Relaxed structures: In0.1875Al0.75Ga0.0625As/Al0.9375Ga0.0625As on GaAs(001)

Each layer is strained to the substrate's lattice, and an alloy is one quasirandom cell.

A superlattice of the two layers (Al41As48Ga3In4), relaxed in r2SCAN:
96
Lattice="7.9917 0 0 0 7.9917 0 0 0 34.5178" pbc="T T T"
Al 4 3.992 0.724
Al 4 0.004 0.767
In 7.987 0.004 0.772
Ga 7.988 3.992 0.756
As 2.02 3.986 2.163
As 5.971 3.993 2.18
As 2.098 0.011 2.285
As 5.893 0.004 2.303
Al 2.028 5.962 3.615
Al 2.03 2.032 3.655
Al 5.961 2.032 3.664
Al 5.959 5.961 3.653
As 0.004 2.096 5.025
As 0.017 5.895 4.987
As 3.991 2.008 5.138
As 3.971 5.981 5.101
Al 0.024 4.013 6.535
Al 3.978 4.011 6.542
In 0.025 7.976 6.542
Al 3.971 7.974 6.548
As 5.989 4.096 7.907
As 2.012 3.997 8.003
As 5.895 7.892 8.024
As 2.097 0.002 8.121
Al 2.035 2.035 9.49
In 5.956 2.035 9.484
Al 2.031 5.959 9.487
Al 5.96 5.954 9.483
As 7.99 5.896 10.849
As 0.096 2.091 10.942
As 3.996 5.972 10.971
As 3.895 2.011 11.066
Ga 0.018 4.016 12.419
In 0.016 7.964 12.419
Al 3.979 7.968 12.425
Al 3.981 4.014 12.45
As 6 4 13.85
As 1.995 4.019 13.887
As 5.897 7.988 13.927
As 2.096 7.973 13.965
Al 2.009 2.016 15.314
Al 5.983 2.015 15.303
Al 5.982 5.977 15.313
Al 2.008 5.978 15.352
As 3.999 2.02 16.748
As 7.989 1.998 16.721
As 7.981 5.994 16.738
As 4.006 5.973 16.766
Al 4 0.005 18.156
Al 7.988 0.004 18.155
Al 4 3.992 18.193
Al 7.988 3.992 18.157
As 1.997 0.003 19.576
As 5.995 0.004 19.584
As 1.989 3.994 19.59
As 6.003 3.993 19.598
Al 1.995 1.996 21.009
Al 5.996 1.996 21.014
Al 1.995 5.997 21.004
Al 5.996 5.997 21.008
As 0 1.996 22.435
As 3.995 1.998 22.43
As 0.001 5.996 22.429
As 3.995 5.995 22.425
Al 0.001 3.998 23.852
Al 3.994 3.998 23.851
Al 0.001 7.99 23.852
Al 3.994 7.99 23.851
As 1.996 0 25.271
As 5.995 0.004 25.269
As 1.997 3.996 25.274
As 5.994 3.993 25.272
Al 1.995 1.996 26.694
Al 5.996 1.996 26.698
Al 1.995 5.997 26.69
Ga 5.996 5.996 26.694
As 0 1.997 28.122
As 3.995 1.988 28.11
As 0.004 5.995 28.123
As 3.991 6.003 28.111
Al 3.997 0 29.547
Al 7.99 0 29.548
Al 3.997 3.996 29.509
Al 7.99 3.996 29.544
As 2.018 3.998 30.944
As 5.973 3.997 30.942
As 1.997 7.99 30.976
As 5.994 7.991 30.975
Al 2.016 2.013 32.381
Al 5.976 2.013 32.377
Al 2.016 5.98 32.386
Al 5.976 5.979 32.383
As 3.999 1.988 33.831
As 7.989 2.088 33.752
As 7.99 5.904 33.76
As 3.998 6.004 33.839
